Relaxed structures: Pm-3m Cu3Au(111) on P-3c1 Mg4Ta2O9(0001)

1 cell of Cu3Au(111) on 1 of Mg4Ta2O9(0001), with [01-1] along [11-20]; the film is strained by −2.5% and −2.5% in the plane and +1.9% along its normal. The learned potential PET-MAD placed the film on the substrate, for up to three pairs of terminations. DFT then relaxed up to 6 Å on each side of the interface, with the rest of the substrate held and the rest of the film rigid, and the same atoms of each slab alone.

The interface (6 Au, 18 Cu, 12 Mg, 27 O and 6 Ta atoms), relaxed in r2SCAN+rVV10:
69
Lattice="5.1353 0 0 -2.5676 4.4473 0 0 0 46.08" pbc="T T F"
Mg 0 2.961 6.56
O 1.677 0.121 6.948
O 4.188 1.387 6.945
O 1.836 2.927 6.948
Ta 2.567 4.443 7.778
Mg 2.567 1.479 8.31
O 0.747 1.298 9.264
O 3.316 3.148 9.266
O 1.068 4.444 9.264
Mg -0.001 2.964 10.133
Ta 0 0 10.759
O -0.748 1.55 11.578
O 1.6 3.025 11.578
O -0.851 4.32 11.578
Mg 2.568 1.482 12.531
Mg 0 2.965 12.982
O 3.419 0.127 13.936
O 0.968 1.423 13.936
O 3.316 2.897 13.936
Ta 0 0 14.745
Mg 2.568 1.482 15.414
O 1.486 0 16.247
O -0.743 1.287 16.247
O 1.825 3.161 16.247
Mg 0 2.965 17.08
Ta 0 0 17.748
O 0.748 1.55 18.558
O -1.6 3.025 18.558
O 0.851 4.32 18.558
Mg 2.568 1.482 19.511
Mg 0 2.965 19.962
O 1.716 0.127 20.916
O 4.167 1.423 20.916
O 1.819 2.897 20.916
Ta 0 0 21.728
Mg 2.567 1.483 22.376
O 0.743 1.302 23.231
O -1.815 3.152 23.231
O 1.067 4.442 23.23
Mg -0.002 2.966 24.201
Ta 5.133 0.001 24.709
O 1.624 3.055 25.549
O -0.739 1.512 25.552
O -0.893 4.33 25.552
Mg 2.564 1.484 26.053
Au 0.018 2.944 28.336
Cu 1.333 0.73 28.519
Cu 3.843 0.744 28.509
Cu 2.58 2.912 28.525
Cu -1.258 2.216 30.621
Cu 1.281 2.215 30.615
Cu 0.014 4.416 30.62
Au -2.554 4.431 30.656
Cu -0.028 1.493 32.818
Au 2.539 1.49 32.794
Cu -1.307 3.711 32.822
Cu 1.255 3.713 32.819
Cu 1.236 0.762 34.986
Cu 3.799 0.763 34.988
Au -0.049 2.985 34.993
Cu 2.518 2.981 34.987
Au 5.086 0.022 37.142
Cu 2.519 0.03 37.176
Cu 1.243 2.239 37.176
Cu 3.791 2.239 37.174
Cu -0.049 1.536 39.303
Cu -1.306 3.713 39.304
Cu 1.207 3.715 39.303
Au 2.519 1.506 39.448

The strained slab of Pm-3m Cu3Au(111) alone (6 Au and 18 Cu atoms), relaxed in r2SCAN+rVV10:
24
Lattice="5.1353 0 0 -2.5676 4.4473 0 0 0 25.6" pbc="T T F"
Au -0.004 2.954 7.29
Cu 1.308 0.746 7.382
Cu 3.822 0.745 7.378
Cu 2.565 2.922 7.382
Cu 1.286 2.209 9.514
Cu 3.858 2.209 9.516
Cu 0.005 4.429 9.515
Au 2.573 4.431 9.544
Cu -0.02 1.483 11.71
Au 2.549 1.479 11.704
Cu -1.299 3.7 11.712
Cu 1.261 3.702 11.709
Cu 1.261 0.741 13.883
Cu 3.824 0.742 13.885
Au -0.024 2.965 13.89
Cu 2.543 2.96 13.884
Au 5.112 0.001 16.04
Cu 2.544 0.009 16.074
Cu 1.269 2.219 16.073
Cu 3.816 2.219 16.071
Cu -0.023 1.515 18.2
Cu -1.28 3.692 18.201
Cu 1.233 3.694 18.2
Au 2.544 1.485 18.345
